Relaxed crystal structures

Bi3AuSe2 (P-3m1), relaxed in r2SCAN+rVV10:
{"group": "P-3m1", "cell": {"a": 4.134, "c": 22.514}, "sites": [["Bi", "2c", 0, 0, 0.1307], ["Bi", "2d", "1/3", "2/3", 0.3057], ["Bi", "2d", "1/3", "2/3", 0.5546], ["Au", "2c", 0, 0, 0.3762], ["Se", "2d", "1/3", "2/3", 0.0607], ["Se", "2d", "1/3", "2/3", 0.7842]]}

Bi2SnSe4 (R-3m), relaxed in r2SCAN+rVV10:
{"group": "R-3m", "cell": {"a": 4.168, "c": 39.7}, "sites": [["Bi", "6c", 0, 0, 0.4265], ["Sn", "3a", 0, 0, 0], ["Se", "6c", 0, 0, 0.1318], ["Se", "6c", 0, 0, 0.2892]]}

BiScSe3 (Pnma), relaxed in r2SCAN+rVV10:
{"group": "Pnma", "cell": {"a": 9.795, "b": 3.978, "c": 13.604}, "sites": [["Sc", "4c", 0.1569, 0.25, 0.037], ["Bi", "4c", 0.4665, 0.75, 0.1545], ["Se", "4c", 1.0095, 0.75, 0.1155], ["Se", "4c", 0.3334, 0.75, 0.9717], ["Se", "4c", 0.2903, 0.25, 0.2128]]}

BiInSe3 (Pnma), relaxed in r2SCAN+rVV10:
{"group": "Pnma", "cell": {"a": 9.821, "b": 4.072, "c": 13.677}, "sites": [["In", "4c", 0.1523, 0.25, 0.0446], ["Bi", "4c", 0.4775, 0.75, 0.1474], ["Se", "4c", 0.0003, 0.75, 0.1178], ["Se", "4c", 0.3366, 0.75, 0.9716], ["Se", "4c", 0.3022, 0.25, 0.2094]]}
